Relaxed crystal structures

Ca2PbO4 (Pbam), relaxed in PBE:
{"group": "Pbam", "cell": {"a": 5.884, "b": 9.919, "c": 3.42}, "sites": [["Ca", "4g", 0.0721, 0.3187, 0], ["Pb", "2b", 0, 0, 0.5], ["O", "4g", 0.2421, 0.0468, 0], ["O", "4h", 0.1402, 0.7989, 0.5]]}

Ca2Pt3O8 (R-3m), relaxed in PBE:
{"group": "R-3m", "cell": {"a": 6.345, "c": 16.052}, "sites": [["Pt", "9e", 0.5, 0, 0], ["Ca", "6c", 0, 0, 0.1185], ["O", "6c", 0, 0, 0.2728], ["O", "18h", 0.1812, 0.8188, 0.0637]]}

Ca2Pt3O8 (R-3m), relaxed in PBE:
{"group": "R-3m", "cell": {"a": 6.293, "c": 15.442}, "sites": [["Pt", "9e", 0.5, 0, 0], ["Ca", "6c", 0, 0, 0.1446], ["O", "6c", 0, 0, 0.395], ["O", "18h", 0.1849, 0.8151, 0.9287]]}

CaBi2O6 (P-31m), relaxed in PBE:
{"group": "P-31m", "cell": {"a": 5.598, "c": 5.091}, "sites": [["Ca", "1a", 0, 0, 0], ["Bi", "2d", "1/3", "2/3", 0.5], ["O", "6k", 0.3599, 0, 0.2711]]}

CaAu2O4 (I41/a), relaxed in PBE:
{"group": "I4_1/a", "origin": 2, "cell": {"a": 6.09, "c": 10.171}, "sites": [["Ca", "4b", 0, 0.25, 0.625], ["Au", "8c", 0, 0, 0], ["O", "16f", 0.1593, 0.9567, 0.1734]]}

Ag2CaO4 (I41/a), relaxed in PBE:
{"group": "I4_1/a", "origin": 2, "cell": {"a": 6.029, "c": 10.14}, "sites": [["Ca", "4b", 0, 0.25, 0.625], ["Ag", "8c", 0, 0, 0], ["O", "16f", 0.152, 0.9552, 0.1761]]}

CaPbO3 (R-3), relaxed in PBE:
{"group": "R-3", "cell": {"a": 5.774, "c": 15.556}, "sites": [["Ca", "6c", 0, 0, 0.3607], ["Pb", "6c", 0, 0, 0.1487], ["O", "18f", 0.305, 0.0213, 0.2464]]}

Cs2CaO2 (Ibam), relaxed in PBE:
{"group": "Ibam", "cell": {"a": 6.785, "b": 11.608, "c": 6.497}, "sites": [["Ca", "4a", 0, 0, 0.25], ["Cs", "8j", 0.1173, 0.3424, 0], ["O", "8j", 0.1751, 0.0946, 0]]}

Tl2Ca2O5 (Cmcm), relaxed in PBE:
{"group": "Cmcm", "cell": {"a": 3.316, "b": 11.077, "c": 14.22}, "sites": [["Ca", "4a", 0, 0, 0], ["Ca", "4c", 0, 0.5079, 0.25], ["Tl", "8f", 0, 0.2618, 0.116], ["O", "4c", 0, 0.1543, 0.25], ["O", "8f", 0, 0.3593, 0.5481], ["O", "8f", 0, 0.0978, 0.6452]]}

Ca2PtO4 (Pbam), relaxed in PBE:
{"group": "Pbam", "cell": {"a": 5.782, "b": 9.598, "c": 3.255}, "sites": [["Ca", "4g", 0.0808, 0.3148, 0], ["Pt", "2b", 0, 0, 0.5], ["O", "4g", 0.2133, 0.0469, 0], ["O", "4h", 0.135, 0.8023, 0.5]]}

Ca2Au2O5 (P42/m), relaxed in PBE:
{"group": "P4_2/m", "cell": {"a": 6.802, "c": 5.592}, "sites": [["Ca", "4j", 0.2348, 0.0796, 0], ["Au", "4j", 0.3067, 0.5828, 0], ["O", "8k", 0.2136, 0.3873, 0.2523], ["O", "2e", 0, 0, 0.25]]}

CaCu2O2 (I41/amd), relaxed in PBE:
{"group": "I4_1/amd", "origin": 2, "cell": {"a": 5.358, "c": 9.485}, "sites": [["Ca", "4b", 0, 0.25, 0.375], ["Cu", "8c", 0, 0, 0], ["O", "8e", 0, 0.25, 0.1354]]}
